Relaxed structures from a DFT study of these cases:
- MoCl5 adsorbed on a full inhibitor layer of (3-aminopropyl)triethoxysilane (bound by APTES + H* → SiC7H18NO2* + C2H6O; 1.4 per nm²) on amorphous SiO2 with 4.1 OH per nm²
- the reaction [C7H17NO2Si]H* + MoCl5 → [C7H17NO2Si]MoCl4* + HCl at a full inhibitor layer of (3-aminopropyl)triethoxysilane (bound by APTES + H* → SiC7H18NO2* + C2H6O; 1.4 per nm²) on amorphous SiO2 with 4.1 OH per nm²
- the reaction O-H* + MoCl5 → O-MoCl4* + HCl at a full inhibitor layer of (3-aminopropyl)triethoxysilane (bound by APTES + H* → SiC7H18NO2* + C2H6O; 1.4 per nm²) on amorphous SiO2 with 4.1 OH per nm²
- MoCl5 adsorbed on a full inhibitor layer of (3-aminopropyl)triethoxysilane (bound by APTES + H* → SiC7H18NO2* + C2H6O; 1.4 per nm²), less one molecule per cell, on amorphous SiO2 with 4.1 OH per nm²
- the reaction O-H* + MoCl5 → O-MoCl4* + HCl at a full inhibitor layer of (3-aminopropyl)triethoxysilane (bound by APTES + H* → SiC7H18NO2* + C2H6O; 1.4 per nm²), less one molecule per cell, on amorphous SiO2 with 4.1 OH per nm²
- the reaction [C7H17NO2Si]H* + MoCl5 → [C7H17NO2Si]MoCl4* + HCl at a full inhibitor layer of (3-aminopropyl)triethoxysilane (bound by APTES + H* → SiC7H18NO2* + C2H6O; 1.4 per nm²), less one molecule per cell, on amorphous SiO2 with 4.1 OH per nm²

They can include metastable forms and reference structures, such as a clean host or a free molecule. Learned potentials proposed many of the starting structures, and made any amorphous part.

A slab (C14Cl5H46MoN2O64Si31, net moment 1 μB), relaxed in r2SCAN+rVV10 with the first 34 atoms held:
163
Lattice="12.0481 0 0 -0.1842 12.0409 0 0 0 27.5" pbc="T T F"
H 6.495 8.504 6
H 1.397 2.37 6.221
H 5.891 4.253 6.189
H 11.44 11.547 6.235
O 0.269 11.591 6.618
O 0.771 2.226 6.933
O 8.161 3.645 7.092
H 10.633 4.226 7.212
Si 6.606 3.958 7.436
Si 6.571 8.685 7.449
Si 0.771 0.764 7.654
O 7.192 10.182 7.743
H 2.94 4.14 7.884
Si 9.444 3.98 8.027
O 5.941 2.668 8.148
O 7.549 7.546 8.092
O 5.076 8.57 8.086
O 2.237 0.405 8.21
O 6.488 5.182 8.481
O 9.145 0.083 8.704
O 11.695 0.874 8.784
O 9.067 5.368 8.81
O 3.884 10.753 8.875
O 9.703 2.679 8.951
Si 7.654 6.183 8.968
Si 7.948 10.878 9
Si 3.326 0.06 9.347
Si 10.2 1.178 9.301
Si 4.285 9.267 9.312
O 8.806 9.659 9.647
O 2.968 8.441 9.835
O 6.863 11.426 10.101
O 5.329 9.28 10.562
O 2.308 11.819 10.685
Si 3.022 4.299 9.326
O 3.043 5.894 9.454
O 4.472 1.161 9.661
Si 5.366 2.512 9.666
O 4.38 3.738 9.994
O 1.8 3.607 10.143
O 7.304 6.445 10.519
Si 2.858 7.02 10.566
O 6.534 2.624 10.797
O 10.338 1.094 10.904
O 1.402 6.784 11.236
Si 9.175 9.468 11.221
O 11.716 3.27 11.53
O 10.655 10.011 11.49
Si 1.28 3.323 11.649
O 4.127 7.034 11.589
O 8.991 7.958 11.733
Si 7.09 11.497 11.707
O 9.038 3.175 11.797
Si 10.446 2.357 11.922
Si 4.971 8.398 11.921
O 7.956 0.864 12.039
Si 7.599 2.438 12.008
Si 7.66 7.055 11.966
Si 1.988 0.294 12.126
O 8.145 10.348 12.112
O 1.947 1.935 12.218
O 0.295 11.835 12.319
O 6.404 7.95 12.518
O 1.653 4.587 12.632
Si 1.126 6.145 12.703
O 5.837 11.35 12.72
Si 11.419 10.605 12.779
O 3.985 9.268 12.861
O 7.978 5.913 13.049
O 11.656 6.21 13.251
O 0.274 9.378 13.303
O 2.703 11.615 13.271
O 10.752 1.829 13.414
O 7.073 2.771 13.503
O 1.926 7.176 13.69
O 10.371 11.237 13.866
Si 3.344 10.275 13.954
H 4.64 5.14 14.298
Si 1.135 8.464 14.336
H 7.841 10.175 14.28
H 2.524 3.365 14.431
Si 5.918 11.316 14.376
Si 10.271 0.699 14.466
Si 8.396 5.971 14.625
O 8.719 0.984 14.768
Si 11.223 6.51 14.835
O 9.658 6.989 14.792
O 6.171 0.776 14.948
Si 7.353 1.87 14.854
O 2.269 9.479 14.884
O 7.107 10.349 14.879
O 4.516 10.752 14.937
O 8.93 4.515 15.142
O 0.058 7.812 15.348
H 5.211 3.881 15.379
H 9.888 4.567 15.422
C 4.701 4.848 15.353
C 2.615 3.426 15.513
O 7.115 6.461 15.457
H 2.684 5.574 15.639
O 11.428 5.219 15.732
O 11.143 0.884 15.814
H 0.756 2.473 15.836
H 0.584 4.155 15.828
H 3.175 2.555 15.864
C 3.29 4.716 15.943
N 1.236 3.34 16.093
H 7.836 3.547 16.132
H 10.399 9.674 16.072
O 7.27 2.754 16.19
Si 5.77 6.049 16.293
H 1.289 12.019 16.281
O 4.809 7.327 16.56
H 5.955 9.036 16.738
H 3.316 4.739 17.038
H 4.227 9.204 17.039
H 10.951 3.272 17.131
H 1.301 3.362 17.12
H 8.216 9.054 17.102
C 5.094 8.565 17.22
C 10.24 9.765 17.15
H 9.423 7.794 17.338
Si 10.899 0.423 17.398
H 1.244 10.675 17.424
C 1.306 11.766 17.35
O 9.839 11.106 17.458
H 3.448 11.859 17.477
H 11.235 5.507 17.624
C 9.155 8.819 17.604
O 6.387 5.413 17.668
H 11.186 9.539 17.655
H 8.973 1.827 17.843
H 4.976 3.094 17.928
C 2.761 0.225 17.996
O 0.36 0.312 18.003
H 2.814 1.316 17.961
H 9.109 4.499 18.148
Cl 1.424 6.966 18.057
C 10.731 3.068 18.183
C 9.971 1.748 18.289
N 10.925 5.473 18.61
H 11.687 2.967 18.702
C 10.02 4.293 18.722
C 5.322 8.399 18.706
H 9.012 8.887 18.684
H 6.476 3.001 18.84
C 5.49 3.466 18.817
C 5.61 4.973 18.789
H 4.619 5.443 18.774
H 10.376 6.319 18.753
H 6.21 7.798 18.909
H 2.618 11.966 19.044
H 4.461 7.923 19.182
H 5.465 9.381 19.164
H 9.83 1.459 19.336
Cl 1.918 4.002 19.279
H 4.926 3.157 19.699
H 6.117 5.332 19.689
H 9.732 4.164 19.766
Mo 0.694 5.935 19.956
Cl 11.523 7.806 20.573
Cl 2.436 6.549 21.29
Cl 11.633 4.623 21.442

A slab (C14Cl5H46MoN2O64Si31, net moment 1 μB), relaxed in r2SCAN+rVV10 with the first 34 atoms held:
163
Lattice="12.0481 0 0 -0.1842 12.0409 0 0 0 27.5" pbc="T T F"
H 6.495 8.504 6
H 1.397 2.37 6.221
H 5.891 4.253 6.189
H 11.44 11.547 6.235
O 0.269 11.591 6.618
O 0.771 2.226 6.933
O 8.161 3.645 7.092
H 10.633 4.226 7.212
Si 6.606 3.958 7.436
Si 6.571 8.685 7.449
Si 0.771 0.764 7.654
O 7.192 10.182 7.743
H 2.94 4.14 7.884
Si 9.444 3.98 8.027
O 5.941 2.668 8.148
O 7.549 7.546 8.092
O 5.076 8.57 8.086
O 2.237 0.405 8.21
O 6.488 5.182 8.481
O 9.145 0.083 8.704
O 11.695 0.874 8.784
O 9.067 5.368 8.81
O 3.884 10.753 8.875
O 9.703 2.679 8.951
Si 7.654 6.183 8.968
Si 7.948 10.878 9
Si 3.326 0.06 9.347
Si 10.2 1.178 9.301
Si 4.285 9.267 9.312
O 8.806 9.659 9.647
O 2.968 8.441 9.835
O 6.863 11.426 10.101
O 5.329 9.28 10.562
O 2.308 11.819 10.685
Si 3.02 4.292 9.327
O 3.013 5.886 9.472
O 4.47 1.164 9.659
Si 5.368 2.512 9.67
O 4.386 3.744 9.991
O 1.804 3.574 10.129
O 7.299 6.46 10.516
Si 2.848 7.024 10.574
O 6.526 2.608 10.812
O 10.345 1.102 10.902
Si 9.171 9.463 11.22
O 1.395 6.805 11.265
O 11.718 3.295 11.524
O 10.656 9.995 11.484
Si 1.285 3.313 11.64
O 4.122 7.037 11.59
O 8.987 7.957 11.75
Si 7.089 11.504 11.705
O 9.027 3.176 11.772
Si 10.444 2.378 11.908
Si 4.968 8.4 11.923
Si 7.596 2.435 12.026
Si 7.651 7.056 11.969
Si 1.989 0.286 12.129
O 7.965 0.86 12.062
O 8.134 10.342 12.108
O 1.935 1.924 12.217
O 0.303 11.809 12.325
O 6.398 7.95 12.527
O 1.7 4.582 12.602
Si 1.159 6.125 12.722
O 5.823 11.36 12.701
Si 11.405 10.599 12.778
O 3.986 9.267 12.868
O 7.953 5.899 13.033
O 11.703 6.112 13.323
O 0.234 9.361 13.334
O 2.712 11.613 13.272
O 10.763 1.843 13.391
O 7.084 2.778 13.52
O 1.93 7.178 13.711
O 10.331 11.248 13.824
Si 3.354 10.28 13.962
H 7.818 10.183 14.167
Si 1.127 8.466 14.347
Si 10.304 0.714 14.446
H 2.514 3.404 14.448
H 4.655 5.046 14.38
Si 5.928 11.35 14.356
Si 8.497 5.714 14.55
O 9.158 4.233 14.666
O 8.779 1.035 14.839
O 7.146 10.394 14.825
O 6.215 0.799 14.931
Si 7.399 1.916 14.9
Si 11.265 6.455 14.883
O 9.682 6.802 14.862
O 2.268 9.482 14.884
O 4.537 10.762 14.937
H 9.982 4.223 15.182
C 4.7 4.754 15.436
O 0.063 7.782 15.368
C 2.574 3.4 15.535
H 5.177 3.768 15.461
O 7.304 5.986 15.584
O 11.273 0.844 15.73
H 0.715 2.515 15.706
H 2.704 5.534 15.727
H 3.157 2.517 15.824
H 9.933 9.554 15.783
H 0.254 4.5 15.889
O 11.496 5.202 15.86
C 3.286 4.653 16.015
N 1.2 3.333 16.072
H 2.051 0.314 16.182
O 7.247 2.754 16.242
Si 5.867 5.865 16.339
O 5.163 7.329 16.516
H 6.405 8.97 16.468
H 8.011 3.181 16.745
C 9.873 9.865 16.829
H 8.982 10.497 16.934
H 1.243 3.185 17.079
H 3.304 4.639 17.112
O 11.058 10.607 17.147
C 2.005 0.028 17.242
Si 11.366 0.184 17.245
C 5.858 8.383 17.208
H 4.101 9.617 17.295
H 1.811 10.975 17.287
H 9.755 4.559 17.431
H 8.934 8.036 17.445
H 4.119 0.278 17.515
H 9.207 1.186 17.632
H 10.693 8.059 17.622
Cl 1.973 7.378 17.746
C 9.786 8.656 17.728
O 0.797 0.538 17.819
N 8.991 4.025 17.837
O 6.292 5.325 17.834
H 6.587 7.948 17.904
C 3.189 0.588 17.994
H 3.157 1.68 18.006
H 8.228 4.677 18.022
C 4.88 9.25 17.964
H 11.246 2.885 18.068
C 10.087 1.042 18.272
H 5.402 10.112 18.386
C 10.575 2.406 18.791
H 4.583 5.963 18.827
H 4.412 8.702 18.785
H 9.687 8.95 18.775
H 4.935 4.231 18.934
C 5.39 5.228 18.935
H 3.187 0.236 19.027
H 9.761 0.421 19.112
C 9.454 3.397 19.082
H 8.604 2.88 19.539
Cl 1.562 4.688 19.528
H 11.18 2.254 19.688
H 9.81 4.145 19.802
Mo 1.23 6.984 19.772
C 6.144 5.464 20.223
H 6.57 6.47 20.242
Cl 0.836 9.216 20.172
H 6.957 4.743 20.328
Cl 11.144 6.548 20.309
H 5.476 5.354 21.079
Cl 2.79 6.989 21.384

A slab (C14Cl5H46MoN2O64Si31, net moment 1 μB), relaxed in r2SCAN+rVV10 with the first 34 atoms held:
163
Lattice="12.0481 0 0 -0.1842 12.0409 0 0 0 27.5" pbc="T T F"
H 6.495 8.504 6
H 1.397 2.37 6.221
H 5.891 4.253 6.189
H 11.44 11.547 6.235
O 0.269 11.591 6.618
O 0.771 2.226 6.933
O 8.161 3.645 7.092
H 10.633 4.226 7.212
Si 6.606 3.958 7.436
Si 6.571 8.685 7.449
Si 0.771 0.764 7.654
O 7.192 10.182 7.743
H 2.94 4.14 7.884
Si 9.444 3.98 8.027
O 5.941 2.668 8.148
O 7.549 7.546 8.092
O 5.076 8.57 8.086
O 2.237 0.405 8.21
O 6.488 5.182 8.481
O 9.145 0.083 8.704
O 11.695 0.874 8.784
O 9.067 5.368 8.81
O 3.884 10.753 8.875
O 9.703 2.679 8.951
Si 7.654 6.183 8.968
Si 7.948 10.878 9
Si 3.326 0.06 9.347
Si 10.2 1.178 9.301
Si 4.285 9.267 9.312
O 8.806 9.659 9.647
O 2.968 8.441 9.835
O 6.863 11.426 10.101
O 5.329 9.28 10.562
O 2.308 11.819 10.685
Si 3.019 4.29 9.327
O 3.012 5.884 9.472
O 4.47 1.163 9.658
Si 5.368 2.511 9.67
O 4.385 3.743 9.992
O 1.804 3.57 10.126
O 7.299 6.459 10.516
Si 2.848 7.023 10.572
O 6.526 2.607 10.814
O 10.344 1.1 10.902
Si 9.171 9.463 11.22
O 1.394 6.808 11.262
O 11.717 3.292 11.525
O 10.656 9.994 11.483
Si 1.283 3.311 11.638
O 4.122 7.036 11.589
O 8.987 7.956 11.749
Si 7.088 11.503 11.705
O 9.027 3.173 11.775
Si 10.444 2.374 11.911
Si 4.968 8.399 11.922
Si 7.596 2.434 12.029
Si 7.651 7.056 11.969
Si 1.99 0.284 12.13
O 7.965 0.859 12.064
O 8.133 10.34 12.107
O 1.933 1.922 12.217
O 0.305 11.805 12.328
O 6.398 7.949 12.527
O 1.699 4.583 12.595
Si 1.158 6.126 12.717
O 5.822 11.36 12.701
Si 11.403 10.596 12.779
O 3.987 9.265 12.869
O 7.954 5.9 13.034
O 11.702 6.114 13.317
O 0.23 9.356 13.335
O 2.714 11.612 13.272
O 10.764 1.837 13.393
O 7.082 2.776 13.523
O 1.93 7.174 13.71
O 10.328 11.243 13.823
Si 3.356 10.279 13.962
H 7.813 10.176 14.158
Si 1.129 8.463 14.345
Si 10.301 0.708 14.448
H 2.518 3.478 14.437
H 4.626 5.084 14.417
Si 5.928 11.351 14.356
Si 8.498 5.713 14.551
O 9.156 4.231 14.666
O 8.778 1.036 14.843
O 7.15 10.398 14.823
O 6.214 0.798 14.933
Si 7.398 1.917 14.905
Si 11.267 6.45 14.879
O 9.685 6.798 14.864
O 2.268 9.48 14.883
O 4.538 10.759 14.937
H 9.991 4.222 15.165
O 0.068 7.775 15.368
C 2.581 3.411 15.521
H 5.196 3.793 15.457
C 4.702 4.77 15.465
O 7.305 5.987 15.584
O 11.271 0.83 15.731
H 0.725 2.514 15.664
H 3.158 2.509 15.758
O 11.501 5.19 15.847
H 9.945 9.551 15.812
H 0.261 4.488 15.884
H 2.713 5.528 15.854
N 1.207 3.322 16.056
C 3.302 4.631 16.069
H 2.039 0.297 16.183
O 7.243 2.754 16.247
Si 5.871 5.896 16.349
O 5.162 7.36 16.488
H 6.347 9.04 16.476
H 8.002 3.182 16.761
C 9.874 9.864 16.857
H 8.98 10.494 16.952
H 1.249 3.14 17.057
H 3.346 4.542 17.162
C 5.82 8.421 17.203
O 11.053 10.612 17.186
C 2.003 0.036 17.25
Si 11.361 0.19 17.255
H 4.023 9.594 17.313
H 1.819 10.984 17.321
H 9.717 4.572 17.381
H 4.117 0.327 17.505
H 8.927 8.039 17.467
H 9.207 1.214 17.64
H 10.686 8.056 17.663
O 0.794 0.549 17.823
N 8.977 4.038 17.832
Cl 1.82 7.394 17.791
C 9.779 8.657 17.758
O 6.299 5.394 17.856
H 6.564 7.998 17.889
C 3.182 0.628 17.982
H 3.127 1.72 17.972
H 11.251 2.907 17.991
H 8.218 4.688 18.035
C 4.811 9.235 17.976
C 10.093 1.076 18.272
H 5.301 10.103 18.425
H 4.831 3.322 18.66
H 4.435 5.818 18.675
C 10.607 2.445 18.75
H 4.359 8.65 18.78
H 9.668 8.954 18.803
H 3.192 0.301 19.023
C 5.397 5.376 18.962
H 9.772 0.478 19.131
C 9.51 3.452 19.07
C 5.209 3.961 19.459
Cl 1.42 4.675 19.537
H 11.247 2.303 19.624
H 8.688 2.959 19.597
H 9.914 4.224 19.737
H 5.817 6.013 19.748
H 6.159 3.545 19.797
Mo 1.304 6.976 19.879
H 4.501 3.939 20.29
Cl 1.148 9.209 20.41
Cl 11.234 6.699 20.567
Cl 2.976 6.776 21.366

A slab (C14Cl5H46MoN2O64Si31, net moment 1 μB), relaxed in r2SCAN+rVV10 with the first 34 atoms held:
163
Lattice="12.0481 0 0 -0.1842 12.0409 0 0 0 27.5" pbc="T T F"
H 6.495 8.504 6
H 1.397 2.37 6.221
H 5.891 4.253 6.189
H 11.44 11.547 6.235
O 0.269 11.591 6.618
O 0.771 2.226 6.933
O 8.161 3.645 7.092
H 10.633 4.226 7.212
Si 6.606 3.958 7.436
Si 6.571 8.685 7.449
Si 0.771 0.764 7.654
O 7.192 10.182 7.743
H 2.94 4.14 7.884
Si 9.444 3.98 8.027
O 5.941 2.668 8.148
O 7.549 7.546 8.092
O 5.076 8.57 8.086
O 2.237 0.405 8.21
O 6.488 5.182 8.481
O 9.145 0.083 8.704
O 11.695 0.874 8.784
O 9.067 5.368 8.81
O 3.884 10.753 8.875
O 9.703 2.679 8.951
Si 7.654 6.183 8.968
Si 7.948 10.878 9
Si 3.326 0.06 9.347
Si 10.2 1.178 9.301
Si 4.285 9.267 9.312
O 8.806 9.659 9.647
O 2.968 8.441 9.835
O 6.863 11.426 10.101
O 5.329 9.28 10.562
O 2.308 11.819 10.685
Si 3.02 4.292 9.327
O 3.011 5.886 9.472
O 4.469 1.164 9.658
Si 5.368 2.512 9.669
O 4.387 3.745 9.991
O 1.806 3.572 10.13
O 7.301 6.46 10.516
Si 2.847 7.024 10.574
O 6.528 2.608 10.808
O 10.346 1.103 10.902
Si 9.172 9.465 11.22
O 1.394 6.805 11.267
O 11.72 3.295 11.524
O 10.656 9.997 11.487
Si 1.287 3.313 11.642
O 4.123 7.036 11.589
O 8.989 7.958 11.749
Si 7.089 11.505 11.704
O 9.028 3.177 11.768
Si 10.445 2.38 11.908
Si 4.97 8.399 11.922
Si 7.597 2.437 12.023
Si 7.654 7.056 11.969
Si 1.991 0.285 12.131
O 7.966 0.862 12.061
O 8.134 10.343 12.107
O 1.937 1.923 12.218
O 0.304 11.809 12.328
O 6.4 7.948 12.526
O 1.703 4.582 12.602
Si 1.16 6.125 12.725
O 5.822 11.36 12.7
Si 11.402 10.602 12.783
O 3.991 9.261 12.876
O 7.959 5.899 13.031
O 11.706 6.109 13.33
O 0.228 9.362 13.343
O 2.714 11.609 13.272
O 10.763 1.846 13.391
O 7.081 2.782 13.515
O 1.93 7.18 13.712
O 10.328 11.254 13.825
Si 3.357 10.277 13.965
H 7.828 10.198 14.169
Si 10.301 0.72 14.448
H 4.615 5.114 14.372
Si 1.127 8.467 14.351
Si 5.928 11.354 14.354
H 2.518 3.427 14.458
Si 8.498 5.719 14.551
O 9.154 4.237 14.672
O 8.775 1.045 14.84
O 7.15 10.402 14.824
O 6.211 0.803 14.925
Si 7.393 1.923 14.897
Si 11.266 6.454 14.89
O 9.684 6.805 14.863
O 2.27 9.481 14.888
O 4.54 10.762 14.937
H 9.967 4.223 15.205
H 5.174 3.813 15.407
C 4.689 4.794 15.418
O 0.069 7.778 15.375
C 2.58 3.413 15.545
O 7.3 6 15.578
O 11.268 0.85 15.732
H 0.724 2.521 15.708
H 3.168 2.531 15.825
H 2.691 5.545 15.771
H 9.971 9.535 15.77
H 0.249 4.506 15.901
O 11.492 5.203 15.872
C 3.29 4.666 16.03
N 1.206 3.337 16.082
H 2.042 0.341 16.196
O 7.231 2.766 16.234
Si 5.86 5.893 16.329
O 5.17 7.365 16.504
H 6.447 8.978 16.476
H 7.995 3.189 16.745
C 9.893 9.862 16.81
H 9.002 10.499 16.888
H 1.247 3.179 17.088
H 3.338 4.634 17.127
O 11.075 10.606 17.136
Si 11.358 0.185 17.246
C 5.877 8.403 17.207
C 1.995 0.055 17.256
H 4.143 9.67 17.273
H 1.806 11.001 17.3
H 8.936 8.045 17.431
H 4.107 0.314 17.532
H 9.749 4.534 17.501
H 9.189 1.16 17.598
H 10.692 8.067 17.646
C 9.784 8.667 17.725
O 0.781 0.557 17.83
O 6.271 5.345 17.825
Cl 1.996 7.405 17.776
N 8.955 4.004 17.856
H 6.587 7.952 17.912
C 3.174 0.62 18.011
H 3.138 1.711 18.025
H 8.2 4.668 18.027
C 4.908 9.291 17.952
H 11.2 2.867 18.176
C 10.049 1.007 18.263
H 5.443 10.146 18.373
C 10.494 2.361 18.846
H 4.645 6.141 18.838
H 4.424 8.758 18.773
H 9.665 8.974 18.765
H 3.174 0.267 19.043
H 4.896 4.401 19.035
C 5.41 5.365 18.962
H 9.7 0.354 19.069
C 9.343 3.327 19.102
H 8.47 2.782 19.476
Cl 1.667 4.634 19.517
H 11.049 2.189 19.77
Mo 1.228 6.909 19.764
H 9.637 4.047 19.876
Cl 11.129 6.35 20.14
H 6.724 6.596 20.147
C 6.228 5.625 20.206
H 6.991 4.855 20.331
Cl 0.681 9.083 20.27
H 5.587 5.617 21.089
Cl 2.724 6.94 21.439

A slab (C14H46N2O64Si31), relaxed in r2SCAN+rVV10 with the first 34 atoms held:
157
Lattice="12.0481 0 0 -0.1842 12.0409 0 0 0 27.5" pbc="T T F"
H 6.495 8.504 6
H 1.397 2.37 6.221
H 5.891 4.253 6.189
H 11.44 11.547 6.235
O 0.269 11.591 6.618
O 0.771 2.226 6.933
O 8.161 3.645 7.092
H 10.633 4.226 7.212
Si 6.606 3.958 7.436
Si 6.571 8.685 7.449
Si 0.771 0.764 7.654
O 7.192 10.182 7.743
H 2.94 4.14 7.884
Si 9.444 3.98 8.027
O 5.941 2.668 8.148
O 7.549 7.546 8.092
O 5.076 8.57 8.086
O 2.237 0.405 8.21
O 6.488 5.182 8.481
O 9.145 0.083 8.704
O 11.695 0.874 8.784
O 9.067 5.368 8.81
O 3.884 10.753 8.875
O 9.703 2.679 8.951
Si 7.654 6.183 8.968
Si 7.948 10.878 9
Si 3.326 0.06 9.347
Si 10.2 1.178 9.301
Si 4.285 9.267 9.312
O 8.806 9.659 9.647
O 2.968 8.441 9.835
O 6.863 11.426 10.101
O 5.329 9.28 10.562
O 2.308 11.819 10.685
Si 3.015 4.287 9.327
O 3 5.88 9.479
O 4.47 1.163 9.658
Si 5.366 2.512 9.669
O 4.382 3.743 9.991
O 1.8 3.557 10.119
O 7.299 6.457 10.517
Si 2.845 7.025 10.574
O 6.523 2.607 10.813
O 10.344 1.099 10.903
Si 9.175 9.462 11.219
O 1.389 6.821 11.263
O 11.709 3.294 11.523
O 10.663 9.984 11.49
Si 1.276 3.309 11.631
O 4.121 7.035 11.588
O 8.989 7.956 11.745
Si 7.091 11.5 11.706
O 9.022 3.172 11.776
Si 10.439 2.374 11.91
Si 4.968 8.398 11.921
Si 7.591 2.433 12.028
Si 7.653 7.058 11.967
Si 1.989 0.28 12.132
O 7.963 0.859 12.063
O 8.14 10.341 12.107
O 1.918 1.919 12.218
O 0.312 11.782 12.343
O 6.398 7.948 12.526
O 1.694 4.588 12.576
Si 1.159 6.132 12.716
O 5.829 11.351 12.707
Si 11.401 10.581 12.795
O 3.986 9.265 12.866
O 7.966 5.909 13.036
O 11.708 6.117 13.328
O 2.724 11.617 13.271
O 10.762 1.836 13.392
O 0.2 9.336 13.381
O 7.072 2.773 13.521
O 1.938 7.175 13.708
O 10.319 11.244 13.823
Si 3.356 10.279 13.96
H 7.813 10.159 14.185
H 2.591 3.552 14.343
Si 10.292 0.708 14.446
H 4.565 5.201 14.378
Si 1.134 8.449 14.372
Si 5.93 11.343 14.362
Si 8.507 5.721 14.553
O 9.146 4.23 14.662
O 8.771 1.042 14.842
O 7.143 10.385 14.841
O 6.212 0.792 14.938
Si 7.388 1.918 14.905
Si 11.285 6.438 14.897
O 9.704 6.791 14.885
O 2.268 9.486 14.88
O 4.537 10.756 14.938
H 9.986 4.208 15.151
H 5.22 3.859 15.297
H 0.772 2.518 15.409
C 2.63 3.411 15.42
C 4.703 4.818 15.397
O 0.104 7.739 15.412
H 3.214 2.5 15.602
O 7.315 6.009 15.583
O 11.258 0.834 15.73
H 0.259 4.471 15.829
O 11.501 5.15 15.836
N 1.244 3.269 15.909
H 2.719 5.497 15.949
H 10.082 9.63 15.853
H 2.002 0.367 16.111
C 3.335 4.598 16.053
O 7.228 2.757 16.245
Si 5.858 5.934 16.303
O 5.139 7.391 16.405
H 6.15 9.163 16.641
H 7.978 3.22 16.738
H 9 10.615 16.842
H 1.256 2.954 16.877
C 9.889 9.972 16.873
H 3.439 4.415 17.129
C 2 0.108 17.178
H 3.72 9.488 17.159
Si 11.373 0.29 17.284
H 9.661 4.674 17.311
C 5.595 8.451 17.254
O 11.032 10.714 17.325
H 1.783 11.057 17.25
H 4.128 0.293 17.357
H 8.838 8.181 17.393
H 9.243 1.352 17.66
O 0.827 0.659 17.797
H 3.241 1.748 17.824
N 8.945 4.135 17.791
O 6.251 5.433 17.822
H 10.558 8.169 17.816
C 9.66 8.788 17.78
C 3.23 0.656 17.859
H 11.255 3.079 17.938
C 4.409 9.113 17.915
H 8.172 4.77 17.986
H 6.283 8.052 18.01
C 10.135 1.236 18.286
H 4.74 9.953 18.53
H 3.871 8.409 18.554
C 10.638 2.623 18.722
H 4.502 6.047 18.757
H 9.417 9.11 18.794
H 3.258 0.348 18.905
C 5.35 5.372 18.923
C 9.519 3.609 19.036
H 4.957 4.352 18.996
H 9.822 0.664 19.165
H 11.292 2.512 19.589
H 8.723 3.108 19.595
H 9.907 4.416 19.672
H 6.458 6.767 20.136
C 6.082 5.745 20.193
H 6.929 5.075 20.355
H 5.415 5.668 21.053
